Relaxed surfaces of TiCuSn (P63mc)

Miller indices refer to the conventional cell with roughly a = 4.4 Å, c = 6.0 Å. A slab's termination, or an adsorbate's site, needn't be the most stable one. Unless it was free, the lattice is the bulk crystal's, which may come from another functional.

A (10-12) slab (8 Cu, 8 Sn and 8 Ti atoms, net moment 0.4 μB), relaxed in r2SCAN with the first 12 atoms held:
24
Lattice="4.367 0 0 0 9.7159 0 0 0 22.8785" pbc="T T F"
Sn 2.184 8.718 9.724
Cu 0 4.075 9.99
Ti 0 0.966 10.151
Ti 2.184 5.824 10.151
Sn 2.184 2.879 10.515
Cu 0 7.951 10.781
Sn 0 5.774 12.097
Cu 2.184 1.13 12.364
Ti 0 2.88 12.525
Ti 2.184 7.738 12.525
Sn 0 9.65 12.889
Cu 2.184 5.007 13.155
Sn 0 1.968 7.279
Cu 2.184 7.045 7.759
Ti 2.184 3.894 7.868
Sn 0 5.728 7.893
Ti 0 8.781 7.906
Cu 2.184 1.191 8.419
Cu 0 7.57 14.403
Sn 2.184 2.836 14.676
Ti 0 4.764 14.806
Ti 2.184 9.532 14.781
Cu 0 1.511 14.979
Sn 2.184 6.669 15.435

A (10-12) slab (8 Cu, 8 Sn and 8 Ti atoms, net moment 0.9 μB), relaxed in r2SCAN with the first 12 atoms held:
24
Lattice="4.367 0 0 0 9.7159 0 0 0 22.8785" pbc="T T F"
Sn 0 1.968 6.029
Cu 2.184 7.045 6.509
Ti 2.184 3.894 6.618
Sn 0 5.728 6.643
Ti 0 8.781 6.656
Cu 2.184 1.191 7.169
Sn 2.184 8.718 8.474
Cu 0 4.075 8.74
Ti 0 0.966 8.901
Ti 2.184 5.824 8.901
Sn 2.184 2.879 9.265
Cu 0 7.951 9.531
Sn 0 5.789 10.839
Cu 2.184 1.279 11.266
Ti 0 2.97 11.33
Ti 2.184 7.75 11.303
Sn 0 9.656 11.603
Cu 2.184 4.895 11.898
Cu 0 7.575 13.127
Ti 2.184 9.533 13.533
Sn 2.184 2.851 13.559
Ti 0 4.794 13.559
Cu 0 1.493 13.718
Sn 2.184 6.681 14.171

A (10-12) slab (8 Cu, 8 Sn and 8 Ti atoms, net moment 0.2 μB), relaxed in r2SCAN with the first 12 atoms held:
24
Lattice="4.367 0 0 0 9.7159 0 0 0 22.8785" pbc="T T F"
Sn 2.184 6.669 6.194
Cu 0 1.511 6.649
Ti 0 4.764 6.822
Ti 2.184 9.532 6.847
Sn 2.184 2.836 6.952
Cu 0 7.57 7.226
Cu 2.184 5.007 8.474
Sn 0 9.65 8.74
Ti 0 2.88 9.103
Ti 2.184 7.738 9.103
Cu 2.184 1.13 9.265
Sn 0 5.774 9.531
Cu 0 7.949 10.848
Sn 2.184 2.904 11.065
Ti 0 0.966 11.481
Ti 2.184 5.759 11.515
Cu 0 4.096 11.765
Sn 2.184 8.738 11.882
Cu 2.184 1.217 13.182
Ti 0 8.803 13.712
Ti 2.184 3.914 13.758
Sn 0 5.763 13.815
Cu 2.184 7.078 13.856
Sn 0 1.99 14.326

A (10-12) slab with H added as an adsorbate (16 Cu, 1 H, 16 Sn and 16 Ti atoms, net moment 1.4 μB), relaxed in r2SCAN with the first 24 atoms held:
49
Lattice="8.734 0 0 0 9.7159 0 0 0 22.8785" pbc="T T F"
Sn 0 1.968 6.029
Sn 4.367 1.968 6.029
Cu 2.184 7.045 6.509
Cu 6.551 7.045 6.509
Ti 2.184 3.894 6.618
Ti 6.551 3.894 6.618
Sn 0 5.728 6.643
Sn 4.367 5.728 6.643
Ti 0 8.781 6.656
Ti 4.367 8.781 6.656
Cu 2.184 1.191 7.169
Cu 6.551 1.191 7.169
Sn 2.184 8.718 8.474
Sn 6.551 8.718 8.474
Cu 0 4.075 8.74
Cu 4.367 4.075 8.74
Ti 0 0.966 8.901
Ti 4.367 0.966 8.901
Ti 2.184 5.824 8.901
Ti 6.551 5.824 8.901
Sn 2.184 2.879 9.265
Sn 6.551 2.879 9.265
Cu 0 7.951 9.531
Cu 4.367 7.951 9.531
Sn 0 5.787 10.844
Sn 4.367 5.777 10.812
Cu 2.22 1.28 11.27
Cu 6.514 1.28 11.27
Ti 4.367 2.95 11.318
Ti 2.178 7.748 11.318
Ti 6.556 7.748 11.318
Ti 0 2.955 11.359
Sn 0 9.685 11.536
Sn 4.367 9.618 11.616
Cu 2.196 4.943 11.938
Cu 6.538 4.943 11.938
Cu 0 7.543 13.074
Sn 2.309 2.85 13.544
Sn 6.425 2.85 13.544
Ti 0 4.763 13.562
Ti 4.367 4.94 13.565
Ti 1.994 9.589 13.589
Ti 6.74 9.589 13.589
Cu 0 1.738 13.783
Cu 4.367 1.189 13.926
Cu 4.367 8.294 13.858
Sn 2.225 6.748 14.137
Sn 6.509 6.748 14.137
H 0 0.277 14.482

A (10-12) slab with H added as an adsorbate (16 Cu, 1 H, 16 Sn and 16 Ti atoms, net moment 2.2 μB), relaxed in r2SCAN with the first 24 atoms held:
49
Lattice="8.734 0 0 0 9.7159 0 0 0 22.8785" pbc="T T F"
Sn 2.184 6.669 6.194
Sn 6.551 6.669 6.194
Cu 0 1.511 6.649
Cu 4.367 1.511 6.649
Ti 0 4.764 6.822
Ti 4.367 4.764 6.822
Ti 2.184 9.532 6.847
Ti 6.551 9.532 6.847
Sn 2.184 2.836 6.952
Sn 6.551 2.836 6.952
Cu 0 7.57 7.226
Cu 4.367 7.57 7.226
Cu 2.184 5.007 8.474
Cu 6.551 5.007 8.474
Sn 0 9.65 8.74
Sn 4.367 9.65 8.74
Ti 0 2.88 9.103
Ti 4.367 2.88 9.103
Ti 2.184 7.738 9.103
Ti 6.551 7.738 9.103
Cu 2.184 1.13 9.265
Cu 6.551 1.13 9.265
Sn 0 5.774 9.531
Sn 4.367 5.774 9.531
Cu 4.391 7.95 10.842
Cu 8.722 7.948 10.844
Sn 2.187 2.906 11.062
Sn 6.542 2.878 11.089
Ti 0.003 0.94 11.506
Ti 4.375 0.938 11.501
Ti 6.538 5.744 11.517
Ti 2.177 5.782 11.563
Cu 8.732 4.093 11.726
Cu 4.357 4.118 11.766
Sn 2.187 8.722 11.84
Sn 6.562 8.713 11.921
Cu 2.185 1.222 13.124
Cu 6.552 1.187 13.217
Ti 6.525 3.887 13.747
Ti 4.321 8.821 13.732
Ti 2.177 3.903 13.764
Sn 8.71 5.732 13.774
Sn 4.343 5.784 13.832
Ti 0.072 8.783 13.771
Cu 2.137 7.108 13.928
Cu 6.543 7.065 13.88
Sn 0.013 1.942 14.363
Sn 4.352 1.963 14.351
H 1.67 8.302 14.893

A (10-12) slab with H added as an adsorbate (16 Cu, 1 H, 16 Sn and 16 Ti atoms, net moment 0.4 μB), relaxed in r2SCAN with the first 24 atoms held:
49
Lattice="8.734 0 0 0 9.7159 0 0 0 22.8785" pbc="T T F"
Sn 0 1.968 6.029
Sn 4.367 1.968 6.029
Cu 2.184 7.045 6.509
Cu 6.551 7.045 6.509
Ti 2.184 3.894 6.618
Ti 6.551 3.894 6.618
Sn 0 5.728 6.643
Sn 4.367 5.728 6.643
Ti 0 8.781 6.656
Ti 4.367 8.781 6.656
Cu 2.184 1.191 7.169
Cu 6.551 1.191 7.169
Sn 2.184 8.718 8.474
Sn 6.551 8.718 8.474
Cu 0 4.075 8.74
Cu 4.367 4.075 8.74
Ti 0 0.966 8.901
Ti 4.367 0.966 8.901
Ti 2.184 5.824 8.901
Ti 6.551 5.824 8.901
Sn 2.184 2.879 9.265
Sn 6.551 2.879 9.265
Cu 0 7.951 9.531
Cu 4.367 7.951 9.531
Sn 0.003 5.776 10.817
Sn 4.363 5.789 10.848
Cu 2.149 1.297 11.281
Cu 6.586 1.294 11.281
Ti 8.728 2.954 11.323
Ti 6.55 7.743 11.323
Ti 2.184 7.757 11.325
Ti 4.374 2.963 11.362
Sn 4.367 9.688 11.533
Sn 0 9.624 11.611
Cu 6.562 4.949 11.948
Cu 2.172 4.964 11.961
Cu 4.364 7.547 13.077
Sn 2.057 2.861 13.549
Sn 6.679 2.857 13.562
Ti 4.381 4.78 13.572
Ti 8.726 4.966 13.571
Ti 2.376 9.593 13.585
Ti 6.356 9.592 13.586
Cu 4.366 1.752 13.778
Cu 0.001 1.191 13.912
Cu 8.733 8.294 13.85
Sn 6.585 6.757 14.149
Sn 2.144 6.759 14.151
H 4.36 0.295 14.493

A (10-12) slab (16 Cu, 16 Sn and 16 Ti atoms, net moment 1.7 μB), relaxed in r2SCAN with the first 24 atoms held:
48
Lattice="8.734 0 0 0 9.7159 0 0 0 22.8785" pbc="T T F"
Sn 0 1.968 6.029
Sn 4.367 1.968 6.029
Cu 2.184 7.045 6.509
Cu 6.551 7.045 6.509
Ti 2.184 3.894 6.618
Ti 6.551 3.894 6.618
Sn 0 5.728 6.643
Sn 4.367 5.728 6.643
Ti 0 8.781 6.656
Ti 4.367 8.781 6.656
Cu 2.184 1.191 7.169
Cu 6.551 1.191 7.169
Sn 2.184 8.718 8.474
Sn 6.551 8.718 8.474
Cu 0 4.075 8.74
Cu 4.367 4.075 8.74
Ti 0 0.966 8.901
Ti 4.367 0.966 8.901
Ti 2.184 5.824 8.901
Ti 6.551 5.824 8.901
Sn 2.184 2.879 9.265
Sn 6.551 2.879 9.265
Cu 0 7.951 9.531
Cu 4.367 7.951 9.531
Sn 4.367 5.768 10.811
Sn 0 5.796 10.85
Cu 2.204 1.278 11.258
Cu 6.53 1.278 11.258
Ti 4.367 2.939 11.339
Ti 0 2.982 11.334
Ti 2.178 7.747 11.305
Ti 6.556 7.747 11.305
Sn 4.367 9.616 11.593
Sn 0 9.675 11.592
Cu 2.197 4.946 11.949
Cu 6.537 4.946 11.949
Cu 0 7.598 13.158
Ti 2.092 9.573 13.539
Ti 6.642 9.573 13.539
Sn 2.269 2.839 13.55
Sn 6.465 2.839 13.55
Ti 0 4.785 13.561
Ti 4.367 4.925 13.568
Cu 0 1.625 13.693
Cu 4.367 8.259 13.838
Cu 4.367 1.231 13.89
Sn 2.223 6.746 14.14
Sn 6.511 6.746 14.14
